Relaxed structures from a DFT study of Ta((CH3)3CN)(HN(CH3)2)(N(CH3)2)2(NH) adsorbed on N-terminated ε-TaN(10-11)

They can include metastable forms and reference structures, such as a clean host or a free molecule. Learned potentials proposed many of the starting structures, and made any amorphous part.

A slab (C10H29N89Ta85), relaxed in rev-vdW-DF2 with the first 98 atoms held:
213
Lattice="14.9646 0 0 -5.2147 13.088 0 0 0 27.5" pbc="T T F"
N 11.251 1.442 6
N 1.955 3.312 6
N 7.623 5.182 6
N -1.673 7.051 6
N 3.996 8.921 6
N 9.664 10.791 6
N 0.368 12.661 6
Ta 7.607 0.112 6.553
Ta 13.276 1.981 6.553
Ta 3.98 3.851 6.553
Ta 9.648 5.721 6.553
Ta 0.352 7.59 6.553
Ta 6.02 9.46 6.553
Ta -3.276 11.33 6.553
N 3.023 0.073 6.961
Ta 1.599 1.541 6.961
N 8.692 1.943 6.961
Ta 7.267 3.411 6.961
N -0.604 3.812 6.961
Ta -2.029 5.281 6.961
N 5.064 5.682 6.961
Ta 3.64 7.15 6.961
N 10.732 7.552 6.961
Ta 9.308 9.02 6.961
N 1.436 9.422 6.961
Ta 0.012 10.89 6.961
N 7.105 11.291 6.961
Ta 5.68 12.76 6.961
Ta 4.886 1.101 7.369
Ta 10.555 2.971 7.369
Ta 1.259 4.841 7.369
Ta 6.927 6.711 7.369
Ta -2.369 8.58 7.369
Ta 3.3 10.45 7.369
Ta 8.968 12.32 7.369
N -0.182 1.239 7.922
N 5.487 3.109 7.922
N 11.155 4.979 7.922
N 1.859 6.848 7.922
N 7.527 8.718 7.922
N -1.769 10.588 7.922
N 3.9 12.457 7.922
N 6.716 0.673 8.447
N 12.385 2.542 8.447
N 3.089 4.412 8.447
N 8.757 6.282 8.447
N -0.539 8.151 8.447
N 5.129 10.021 8.447
N -4.167 11.891 8.447
Ta 8.741 1.212 9
Ta -0.555 3.081 9
Ta 5.113 4.951 9
Ta 10.782 6.821 9
Ta 1.486 8.69 9
Ta 7.154 10.56 9
Ta -2.142 12.43 9
Ta 12.029 0.772 9.408
N 4.157 1.173 9.408
Ta 2.733 2.641 9.408
N 9.826 3.043 9.408
Ta 8.401 4.511 9.408
N 0.529 4.912 9.408
Ta -0.895 6.381 9.408
N 6.198 6.782 9.408
Ta 4.773 8.251 9.408
N -3.098 8.652 9.408
Ta 10.442 10.12 9.408
N 2.57 10.521 9.408
Ta 1.146 11.99 9.408
N 8.239 12.391 9.408
Ta 0.352 0.332 9.816
Ta 6.02 2.201 9.816
Ta 11.689 4.071 9.816
Ta 2.393 5.941 9.816
Ta 8.061 7.811 9.816
Ta -1.235 9.68 9.816
Ta 4.433 11.55 9.816
N 10.248 0.469 10.369
N 0.952 2.339 10.369
N 6.62 4.209 10.369
N 12.289 6.078 10.369
N 2.993 7.948 10.369
N 8.661 9.818 10.369
N -0.635 11.688 10.369
N 7.85 1.772 10.894
N -1.446 3.642 10.894
N 4.223 5.512 10.894
N 9.891 7.382 10.894
N 0.595 9.251 10.894
N 6.263 11.121 10.894
N -3.033 12.991 10.894
Ta 4.206 0.442 11.447
Ta 9.875 2.312 11.447
Ta 0.579 4.181 11.447
Ta 6.247 6.051 11.447
Ta -3.049 7.921 11.447
Ta 2.619 9.79 11.447
Ta 8.288 11.66 11.447
Ta 13.173 1.866 11.846
Ta 9.558 5.604 11.843
Ta 0.255 7.471 11.847
N 7.333 7.873 11.846
N 14.591 0.399 11.859
N 5.28 2.27 11.866
Ta 3.875 3.741 11.869
N 10.966 4.13 11.857
N 1.672 6.002 11.859
Ta 5.918 9.344 11.854
N -1.956 9.74 11.855
Ta -3.368 11.213 11.852
N 3.71 11.614 11.859
Ta 2.295 13.086 11.853
Ta 1.486 1.439 12.275
Ta 7.153 3.299 12.267
Ta 12.822 5.171 12.261
Ta 3.525 7.042 12.271
Ta 9.197 8.912 12.262
Ta -0.096 10.778 12.265
Ta 5.565 12.648 12.265
N 11.388 1.573 12.794
N 2.088 3.434 12.815
N 7.777 5.317 12.781
N -1.532 7.185 12.788
N 4.131 9.058 12.795
N 9.802 10.925 12.792
N 0.509 12.803 12.804
N 8.974 2.838 13.334
N -0.33 4.708 13.318
N 11.014 8.443 13.331
N 1.719 10.303 13.324
N 7.382 12.177 13.333
N 3.297 0.96 13.427
N 5.35 6.557 13.359
Ta 5.391 1.594 13.947
Ta 11.034 3.471 13.932
Ta 1.744 5.327 13.93
Ta 7.431 7.218 13.907
Ta -1.873 9.076 13.936
Ta 3.798 10.948 13.932
Ta 9.437 12.821 13.927
Ta -0.772 2.923 14.24
Ta -2.333 12.199 14.248
Ta 8.57 1.038 14.273
N 0.701 1.546 14.292
N 6.464 3.42 14.308
Ta 4.991 4.799 14.334
N 12.104 5.287 14.324
Ta 10.614 6.647 14.263
N 2.797 7.166 14.312
Ta 1.303 8.511 14.272
N 8.479 9.039 14.318
Ta 6.978 10.382 14.269
N -0.807 10.881 14.321
N 4.843 12.767 14.321
Ta 11.946 0.738 14.596
Ta 8.321 4.492 14.595
Ta -0.973 6.347 14.588
Ta 4.72 8.218 14.603
Ta 10.368 10.084 14.587
Ta 1.104 11.933 14.594
Ta 2.513 2.542 14.714
N 8.858 6.332 15.141
N 6.842 0.665 15.176
N 12.457 2.567 15.162
N 3.121 4.467 15.223
N -0.448 8.167 15.166
N 5.232 10.049 15.161
N -4.088 11.913 15.15
N 4.364 2.124 15.794
H 4.546 1.258 16.318
H 5.696 7.195 16.354
H 3.903 6.697 16.551
N 5.318 5.133 16.695
H -0.216 2.541 16.896
N 1.913 2.53 16.941
H 7.022 3.895 16.937
H 0.542 4.155 16.896
H 7.377 5.679 16.873
C 4.936 6.53 16.9
H 1.029 0.594 17.1
H 1.506 6.055 17.054
Ta 3.871 3.583 17.157
C 6.672 4.905 17.23
H 2.799 0.605 17.266
C 0.63 3.138 17.295
C 1.884 1.161 17.507
H 6.347 0.8 17.905
H 5.005 6.844 17.957
C 1.843 6.229 18.088
H 2.488 7.116 18.095
H 6.675 4.928 18.334
H 4.812 0.019 18.39
H 0.477 3.144 18.4
H 1.793 1.204 18.608
N 4.619 2.727 18.568
N 2.606 5.058 18.597
H 0.97 6.44 18.727
C 5.698 0.561 18.761
H 1.908 4.34 18.824
H 7.258 2.735 19.278
H 1.031 12.973 19.436
C 5.276 1.847 19.5
H 4.075 6.117 19.698
C 3.269 5.394 19.88
C 6.53 2.53 20.076
H 3.408 1.01 20.258
H 3.705 4.485 20.305
C 4.316 1.49 20.649
H 6.265 3.482 20.56
H 2.553 5.845 20.588
H 7.015 1.884 20.824
H 4.019 2.392 21.206
H 4.797 0.796 21.357

A slab (C10H29N89Ta85), relaxed in rev-vdW-DF2 with the first 98 atoms held:
213
Lattice="14.9646 0 0 -5.2147 13.088 0 0 0 27.5" pbc="T T F"
N 11.251 1.442 6
N 1.955 3.312 6
N 7.623 5.182 6
N -1.673 7.051 6
N 3.996 8.921 6
N 9.664 10.791 6
N 0.368 12.661 6
Ta 7.607 0.112 6.553
Ta 13.276 1.981 6.553
Ta 3.98 3.851 6.553
Ta 9.648 5.721 6.553
Ta 0.352 7.59 6.553
Ta 6.02 9.46 6.553
Ta -3.276 11.33 6.553
N 3.023 0.073 6.961
Ta 1.599 1.541 6.961
N 8.692 1.943 6.961
Ta 7.267 3.411 6.961
N -0.604 3.812 6.961
Ta -2.029 5.281 6.961
N 5.064 5.682 6.961
Ta 3.64 7.15 6.961
N 10.732 7.552 6.961
Ta 9.308 9.02 6.961
N 1.436 9.422 6.961
Ta 0.012 10.89 6.961
N 7.105 11.291 6.961
Ta 5.68 12.76 6.961
Ta 4.886 1.101 7.369
Ta 10.555 2.971 7.369
Ta 1.259 4.841 7.369
Ta 6.927 6.711 7.369
Ta -2.369 8.58 7.369
Ta 3.3 10.45 7.369
Ta 8.968 12.32 7.369
N -0.182 1.239 7.922
N 5.487 3.109 7.922
N 11.155 4.979 7.922
N 1.859 6.848 7.922
N 7.527 8.718 7.922
N -1.769 10.588 7.922
N 3.9 12.457 7.922
N 6.716 0.673 8.447
N 12.385 2.542 8.447
N 3.089 4.412 8.447
N 8.757 6.282 8.447
N -0.539 8.151 8.447
N 5.129 10.021 8.447
N -4.167 11.891 8.447
Ta 8.741 1.212 9
Ta -0.555 3.081 9
Ta 5.113 4.951 9
Ta 10.782 6.821 9
Ta 1.486 8.69 9
Ta 7.154 10.56 9
Ta -2.142 12.43 9
Ta 12.029 0.772 9.408
N 4.157 1.173 9.408
Ta 2.733 2.641 9.408
N 9.826 3.043 9.408
Ta 8.401 4.511 9.408
N 0.529 4.912 9.408
Ta -0.895 6.381 9.408
N 6.198 6.782 9.408
Ta 4.773 8.251 9.408
N -3.098 8.652 9.408
Ta 10.442 10.12 9.408
N 2.57 10.521 9.408
Ta 1.146 11.99 9.408
N 8.239 12.391 9.408
Ta 0.352 0.332 9.816
Ta 6.02 2.201 9.816
Ta 11.689 4.071 9.816
Ta 2.393 5.941 9.816
Ta 8.061 7.811 9.816
Ta -1.235 9.68 9.816
Ta 4.433 11.55 9.816
N 10.248 0.469 10.369
N 0.952 2.339 10.369
N 6.62 4.209 10.369
N 12.289 6.078 10.369
N 2.993 7.948 10.369
N 8.661 9.818 10.369
N -0.635 11.688 10.369
N 7.85 1.772 10.894
N -1.446 3.642 10.894
N 4.223 5.512 10.894
N 9.891 7.382 10.894
N 0.595 9.251 10.894
N 6.263 11.121 10.894
N -3.033 12.991 10.894
Ta 4.206 0.442 11.447
Ta 9.875 2.312 11.447
Ta 0.579 4.181 11.447
Ta 6.247 6.051 11.447
Ta -3.049 7.921 11.447
Ta 2.619 9.79 11.447
Ta 8.288 11.66 11.447
Ta 13.173 1.866 11.847
Ta -3.383 11.213 11.842
Ta 2.295 13.082 11.845
N 14.593 0.404 11.855
N 5.287 2.267 11.856
Ta 3.869 3.735 11.86
N 10.964 4.132 11.859
Ta 9.554 5.605 11.85
N 1.669 5.999 11.856
Ta 0.256 7.473 11.851
N 7.335 7.876 11.856
Ta 5.921 9.346 11.852
N -1.96 9.751 11.856
N 3.706 11.609 11.855
Ta 1.495 1.451 12.286
Ta 7.156 3.301 12.26
Ta 12.821 5.167 12.265
Ta 3.524 7.04 12.261
Ta 9.196 8.907 12.264
Ta -0.086 10.786 12.271
Ta 5.567 12.642 12.264
N 11.388 1.568 12.796
N 2.082 3.433 12.817
N 7.77 5.322 12.789
N -1.535 7.18 12.789
N 4.135 9.052 12.794
N 9.802 10.921 12.787
N 0.516 12.79 12.809
N 8.974 2.84 13.328
N -0.33 4.7 13.331
N 5.341 6.578 13.321
N 11.009 8.432 13.333
N 7.385 12.175 13.331
N 3.31 0.982 13.394
N 1.718 10.322 13.379
Ta 5.425 1.561 13.935
Ta 11.037 3.466 13.937
Ta 1.754 5.316 13.928
Ta 7.42 7.216 13.93
Ta -1.892 9.074 13.921
Ta 3.802 10.933 13.93
Ta 9.452 12.814 13.922
Ta 8.601 1.022 14.242
Ta 4.922 4.795 14.23
N 0.719 1.542 14.291
Ta -0.755 2.904 14.26
N 6.442 3.445 14.289
N 12.096 5.289 14.324
Ta 10.6 6.639 14.272
N 2.808 7.153 14.313
Ta 1.307 8.497 14.257
N 8.467 9.032 14.321
Ta 6.972 10.383 14.274
N -0.85 10.879 14.273
Ta -2.312 12.253 14.279
N 4.862 12.736 14.324
Ta 11.947 0.731 14.593
Ta 8.319 4.488 14.595
Ta -0.974 6.343 14.592
Ta 4.698 8.208 14.596
Ta 10.362 10.088 14.594
Ta 1.012 11.929 14.727
Ta 2.607 2.518 14.767
N 6.904 0.691 15.139
N 3.188 4.458 15.119
N -0.454 8.165 15.143
N 12.467 2.557 15.164
N 8.841 6.307 15.161
N 5.22 10.033 15.165
N -4.086 11.914 15.151
N 4.498 2.135 15.715
H 4.911 2.945 16.182
H 0.739 0.43 16.709
H -1.102 10.283 16.738
N 0.384 11.822 16.88
Ta 4.205 0.592 16.999
N 2.257 1.896 16.958
H 0.14 2.085 17.012
H 0.543 9.701 17.031
H 7.003 2.99 17.152
C 0.928 1.351 17.27
C -0.169 10.51 17.266
H -3.059 10.9 17.433
H 2.13 12.908 17.425
H 2.303 11.131 17.518
H 3.356 3.615 17.616
H 1.593 3.829 17.572
H 5.684 4.091 17.675
C 1.618 11.981 17.694
C 2.403 3.111 17.802
C 6.513 3.454 18.025
N 5.166 1.428 18.271
H -4.194 11.973 18.273
H 0.821 1.159 18.353
H -0.331 10.448 18.366
C -3.25 11.428 18.374
H 7.237 4.113 18.53
N -2.151 12.386 18.657
H 7.918 1.278 18.808
H -1.315 11.807 18.814
H 1.363 12.009 18.77
H 2.337 2.844 18.872
C 6.019 2.358 18.992
H -3.343 10.697 19.196
C 7.245 1.646 19.593
H 4.332 3.52 19.769
H 1.978 0.674 19.854
C -2.391 13.073 19.95
C 5.231 3.014 20.142
H 3.717 0.557 20.217
H 6.935 0.796 20.218
H 7.81 2.351 20.222
H 5.862 3.757 20.653
H -2.626 12.338 20.739
H 4.927 2.263 20.886

A slab (C10H29N89Ta85), relaxed in rev-vdW-DF2 with the first 98 atoms held:
213
Lattice="14.9646 0 0 -5.2147 13.088 0 0 0 27.5" pbc="T T F"
N 11.251 1.442 6
N 1.955 3.312 6
N 7.623 5.182 6
N -1.673 7.051 6
N 3.996 8.921 6
N 9.664 10.791 6
N 0.368 12.661 6
Ta 7.607 0.112 6.553
Ta 13.276 1.981 6.553
Ta 3.98 3.851 6.553
Ta 9.648 5.721 6.553
Ta 0.352 7.59 6.553
Ta 6.02 9.46 6.553
Ta -3.276 11.33 6.553
N 3.023 0.073 6.961
Ta 1.599 1.541 6.961
N 8.692 1.943 6.961
Ta 7.267 3.411 6.961
N -0.604 3.812 6.961
Ta -2.029 5.281 6.961
N 5.064 5.682 6.961
Ta 3.64 7.15 6.961
N 10.732 7.552 6.961
Ta 9.308 9.02 6.961
N 1.436 9.422 6.961
Ta 0.012 10.89 6.961
N 7.105 11.291 6.961
Ta 5.68 12.76 6.961
Ta 4.886 1.101 7.369
Ta 10.555 2.971 7.369
Ta 1.259 4.841 7.369
Ta 6.927 6.711 7.369
Ta -2.369 8.58 7.369
Ta 3.3 10.45 7.369
Ta 8.968 12.32 7.369
N -0.182 1.239 7.922
N 5.487 3.109 7.922
N 11.155 4.979 7.922
N 1.859 6.848 7.922
N 7.527 8.718 7.922
N -1.769 10.588 7.922
N 3.9 12.457 7.922
N 6.716 0.673 8.447
N 12.385 2.542 8.447
N 3.089 4.412 8.447
N 8.757 6.282 8.447
N -0.539 8.151 8.447
N 5.129 10.021 8.447
N -4.167 11.891 8.447
Ta 8.741 1.212 9
Ta -0.555 3.081 9
Ta 5.113 4.951 9
Ta 10.782 6.821 9
Ta 1.486 8.69 9
Ta 7.154 10.56 9
Ta -2.142 12.43 9
Ta 12.029 0.772 9.408
N 4.157 1.173 9.408
Ta 2.733 2.641 9.408
N 9.826 3.043 9.408
Ta 8.401 4.511 9.408
N 0.529 4.912 9.408
Ta -0.895 6.381 9.408
N 6.198 6.782 9.408
Ta 4.773 8.251 9.408
N -3.098 8.652 9.408
Ta 10.442 10.12 9.408
N 2.57 10.521 9.408
Ta 1.146 11.99 9.408
N 8.239 12.391 9.408
Ta 0.352 0.332 9.816
Ta 6.02 2.201 9.816
Ta 11.689 4.071 9.816
Ta 2.393 5.941 9.816
Ta 8.061 7.811 9.816
Ta -1.235 9.68 9.816
Ta 4.433 11.55 9.816
N 10.248 0.469 10.369
N 0.952 2.339 10.369
N 6.62 4.209 10.369
N 12.289 6.078 10.369
N 2.993 7.948 10.369
N 8.661 9.818 10.369
N -0.635 11.688 10.369
N 7.85 1.772 10.894
N -1.446 3.642 10.894
N 4.223 5.512 10.894
N 9.891 7.382 10.894
N 0.595 9.251 10.894
N 6.263 11.121 10.894
N -3.033 12.991 10.894
Ta 4.206 0.442 11.447
Ta 9.875 2.312 11.447
Ta 0.579 4.181 11.447
Ta 6.247 6.051 11.447
Ta -3.049 7.921 11.447
Ta 2.619 9.79 11.447
Ta 8.288 11.66 11.447
Ta 9.552 5.603 11.848
Ta 2.298 13.083 11.85
N 14.581 0.397 11.851
Ta 13.17 1.868 11.856
N 5.29 2.263 11.859
Ta 3.879 3.735 11.851
N 10.964 4.13 11.853
N 1.667 6.005 11.858
Ta 0.252 7.476 11.853
N 7.345 7.874 11.857
Ta 5.925 9.345 11.853
N -1.966 9.74 11.852
Ta -3.375 11.222 11.867
N 3.715 11.616 11.862
Ta 1.481 1.433 12.264
Ta 7.148 3.293 12.265
Ta 12.818 5.173 12.26
Ta 3.524 7.04 12.266
Ta 9.213 8.924 12.281
Ta -0.091 10.771 12.264
Ta 5.568 12.656 12.274
N 11.38 1.569 12.796
N 2.094 3.45 12.799
N 7.759 5.302 12.79
N -1.539 7.186 12.789
N 4.133 9.054 12.797
N 9.811 10.936 12.824
N 0.514 12.79 12.791
N 3.309 0.978 13.331
N 8.966 2.829 13.331
N -0.328 4.719 13.311
N 5.339 6.563 13.333
N 1.725 10.304 13.338
N 11.016 8.454 13.42
N 7.386 12.153 13.388
Ta 5.366 1.588 13.938
Ta 11.054 3.448 13.93
Ta 1.75 5.344 13.936
Ta 7.41 7.202 13.916
Ta -1.868 9.074 13.923
Ta 3.79 10.956 13.935
Ta 9.457 12.807 13.91
Ta -0.733 2.945 14.235
Ta 10.59 6.595 14.236
Ta 6.956 10.332 14.247
Ta -2.233 12.257 14.224
Ta 8.555 1.042 14.275
N 0.735 1.557 14.28
N 6.423 3.412 14.323
Ta 4.927 4.764 14.272
N 12.113 5.277 14.32
N 2.797 7.167 14.324
Ta 1.298 8.514 14.279
N 8.459 9.005 14.299
N -0.791 10.87 14.322
N 4.841 12.775 14.326
Ta 11.935 0.693 14.645
Ta 2.616 2.601 14.632
Ta 8.32 4.462 14.587
Ta -0.967 6.345 14.587
Ta 4.698 8.212 14.591
Ta 1.072 11.958 14.597
Ta 10.307 10.048 14.763
N 12.497 2.582 15.129
N 8.829 6.284 15.136
N 6.81 0.697 15.167
N 3.178 4.439 15.154
N -0.466 8.174 15.169
N 5.211 10.038 15.17
N -3.985 12.03 15.201
N 13.577 0 15.799
H 13.799 0.91 16.236
H 10.71 7.664 16.392
H 1.656 2.717 16.629
H 8.111 8.056 16.699
N 9.923 10.166 16.84
H 2.581 1.129 16.886
H -2.444 10.356 17.018
Ta 10.089 12.189 16.971
C 1.818 1.812 17.307
H -0.452 3.031 17.446
H 6.614 11.763 17.408
N 0.557 1.156 17.527
C 10.748 7.912 17.469
H -1.227 11.54 17.567
H -3.186 8.228 17.688
C 8.305 8.486 17.687
C 9.741 9.028 17.789
C -2.164 11.015 17.85
H 7.563 9.285 17.859
H 10.517 6.99 18.024
C -0.377 2.122 18.082
H 11.987 0.287 18.152
H 13.572 1.711 18.162
H 2.262 2.283 18.209
N -3.213 11.986 18.151
C 6.907 12.298 18.319
H 8.139 7.698 18.441
N 8.322 12.003 18.642
H -1.922 10.388 18.732
H 8.384 10.981 18.679
H 3.398 0.167 19.14
H -0.067 2.471 19.093
H 6.251 11.986 19.15
C 10.021 9.392 19.272
C -2.795 12.762 19.308
H 10.886 10.057 19.369
H 1.68 0.442 19.559
H 10.227 8.465 19.828
H 9.161 9.849 19.784
H 13.843 0.505 20.005
C 8.669 12.498 19.993
H -2.663 12.096 20.186
H 9.683 12.18 20.255
H 7.962 12.112 20.749

A slab (C10H29N89Ta85), relaxed in rev-vdW-DF2 with the first 98 atoms held:
213
Lattice="14.9646 0 0 -5.2147 13.088 0 0 0 27.5" pbc="T T F"
N 11.251 1.442 6
N 1.955 3.312 6
N 7.623 5.182 6
N -1.673 7.051 6
N 3.996 8.921 6
N 9.664 10.791 6
N 0.368 12.661 6
Ta 7.607 0.112 6.553
Ta 13.276 1.981 6.553
Ta 3.98 3.851 6.553
Ta 9.648 5.721 6.553
Ta 0.352 7.59 6.553
Ta 6.02 9.46 6.553
Ta -3.276 11.33 6.553
N 3.023 0.073 6.961
Ta 1.599 1.541 6.961
N 8.692 1.943 6.961
Ta 7.267 3.411 6.961
N -0.604 3.812 6.961
Ta -2.029 5.281 6.961
N 5.064 5.682 6.961
Ta 3.64 7.15 6.961
N 10.732 7.552 6.961
Ta 9.308 9.02 6.961
N 1.436 9.422 6.961
Ta 0.012 10.89 6.961
N 7.105 11.291 6.961
Ta 5.68 12.76 6.961
Ta 4.886 1.101 7.369
Ta 10.555 2.971 7.369
Ta 1.259 4.841 7.369
Ta 6.927 6.711 7.369
Ta -2.369 8.58 7.369
Ta 3.3 10.45 7.369
Ta 8.968 12.32 7.369
N -0.182 1.239 7.922
N 5.487 3.109 7.922
N 11.155 4.979 7.922
N 1.859 6.848 7.922
N 7.527 8.718 7.922
N -1.769 10.588 7.922
N 3.9 12.457 7.922
N 6.716 0.673 8.447
N 12.385 2.542 8.447
N 3.089 4.412 8.447
N 8.757 6.282 8.447
N -0.539 8.151 8.447
N 5.129 10.021 8.447
N -4.167 11.891 8.447
Ta 8.741 1.212 9
Ta -0.555 3.081 9
Ta 5.113 4.951 9
Ta 10.782 6.821 9
Ta 1.486 8.69 9
Ta 7.154 10.56 9
Ta -2.142 12.43 9
Ta 12.029 0.772 9.408
N 4.157 1.173 9.408
Ta 2.733 2.641 9.408
N 9.826 3.043 9.408
Ta 8.401 4.511 9.408
N 0.529 4.912 9.408
Ta -0.895 6.381 9.408
N 6.198 6.782 9.408
Ta 4.773 8.251 9.408
N -3.098 8.652 9.408
Ta 10.442 10.12 9.408
N 2.57 10.521 9.408
Ta 1.146 11.99 9.408
N 8.239 12.391 9.408
Ta 0.352 0.332 9.816
Ta 6.02 2.201 9.816
Ta 11.689 4.071 9.816
Ta 2.393 5.941 9.816
Ta 8.061 7.811 9.816
Ta -1.235 9.68 9.816
Ta 4.433 11.55 9.816
N 10.248 0.469 10.369
N 0.952 2.339 10.369
N 6.62 4.209 10.369
N 12.289 6.078 10.369
N 2.993 7.948 10.369
N 8.661 9.818 10.369
N -0.635 11.688 10.369
N 7.85 1.772 10.894
N -1.446 3.642 10.894
N 4.223 5.512 10.894
N 9.891 7.382 10.894
N 0.595 9.251 10.894
N 6.263 11.121 10.894
N -3.033 12.991 10.894
Ta 4.206 0.442 11.447
Ta 9.875 2.312 11.447
Ta 0.579 4.181 11.447
Ta 6.247 6.051 11.447
Ta -3.049 7.921 11.447
Ta 2.619 9.79 11.447
Ta 8.288 11.66 11.447
Ta 13.179 1.863 11.849
Ta 3.881 3.734 11.849
Ta 5.92 9.345 11.847
Ta 2.301 13.084 11.843
N 14.594 0.392 11.855
N 5.293 2.264 11.852
N 10.966 4.131 11.854
Ta 9.551 5.603 11.852
N 1.667 6.003 11.858
Ta 0.252 7.478 11.857
N 7.337 7.878 11.86
N -1.976 9.752 11.874
Ta -3.379 11.225 11.883
N 3.71 11.61 11.857
Ta 1.484 1.429 12.268
Ta 7.152 3.297 12.265
Ta 12.827 5.173 12.266
Ta 3.524 7.037 12.267
Ta 9.198 8.92 12.277
Ta -0.098 10.777 12.254
Ta 5.565 12.65 12.262
N 11.392 1.576 12.788
N 2.095 3.443 12.792
N 7.756 5.31 12.794
N -1.535 7.199 12.809
N 4.135 9.05 12.793
N 9.799 10.919 12.82
N 0.519 12.799 12.776
N 3.304 0.953 13.338
N 8.97 2.828 13.335
N -0.322 4.696 13.321
N 5.34 6.564 13.335
N 1.723 10.311 13.33
N 7.374 12.187 13.321
N 11.007 8.434 13.426
Ta 5.372 1.596 13.924
Ta 11.05 3.471 13.934
Ta 1.748 5.343 13.933
Ta 7.395 7.213 13.927
Ta 3.783 10.95 13.93
Ta 9.441 12.818 13.92
Ta -1.87 9.087 13.972
Ta 10.578 6.583 14.243
Ta 6.944 10.399 14.245
Ta 8.559 1.033 14.271
N 0.761 1.553 14.328
Ta -0.735 2.907 14.274
N 6.43 3.422 14.322
Ta 4.928 4.765 14.272
N 12.115 5.278 14.321
N 2.803 7.16 14.322
Ta 1.313 8.514 14.27
N 8.42 9.021 14.295
N -0.792 10.896 14.257
N 4.843 12.77 14.323
Ta -2.231 12.309 14.352
Ta 11.947 0.743 14.589
Ta 2.652 2.615 14.591
Ta 8.323 4.468 14.586
Ta -0.931 6.325 14.595
Ta 4.694 8.217 14.594
Ta 1.059 11.954 14.592
Ta 10.245 10.009 14.72
N 6.803 0.705 15.15
N 12.472 2.565 15.157
N 3.178 4.438 15.163
N 8.828 6.299 15.152
N -0.41 8.139 15.193
N 5.204 10.045 15.162
N -4.134 11.977 15.222
N -2.908 9.615 15.776
H -2.854 8.755 16.334
H -0.511 10.354 16.613
H 0.508 11.883 16.707
H 7.518 9.991 16.894
N 9.656 9.969 16.942
N -1.608 12.156 16.884
H 4.78 0.848 17.012
H 8.301 11.608 16.981
H 8.756 8.043 17.08
C -0.421 11.346 17.073
Ta -3.58 11.389 17.097
H 3.016 1.075 17.234
H -0.072 1.901 17.214
H 10.517 8.021 17.182
C 8.365 10.569 17.323
C 3.865 0.41 17.447
H 13.55 0.776 17.483
C 9.627 8.596 17.469
C 14.285 1.418 17.994
H -0.166 11.238 18.146
H -2.617 8.115 18.22
N -4.323 12.663 18.156
H -1.146 9.085 18.445
H 8.239 10.542 18.423
H 3.979 0.356 18.547
H 13.74 2.2 18.546
H 9.546 8.596 18.579
H 1.825 2.069 18.85
C 0.215 0.587 18.928
C -2.122 8.837 18.878
N -2.942 10.065 19.011
H -3.884 9.772 19.297
C 1.234 1.528 19.602
H 8.319 12.387 19.572
H -1.418 11.289 19.824
H -1.967 8.362 19.861
C 9.094 13.022 20.021
C -2.408 10.91 20.106
H 1.927 0.967 20.247
H 0.713 2.273 20.223
H -3.076 11.762 20.258
H 13.813 0.704 20.631
H 9.707 12.399 20.691
H -2.305 10.33 21.039
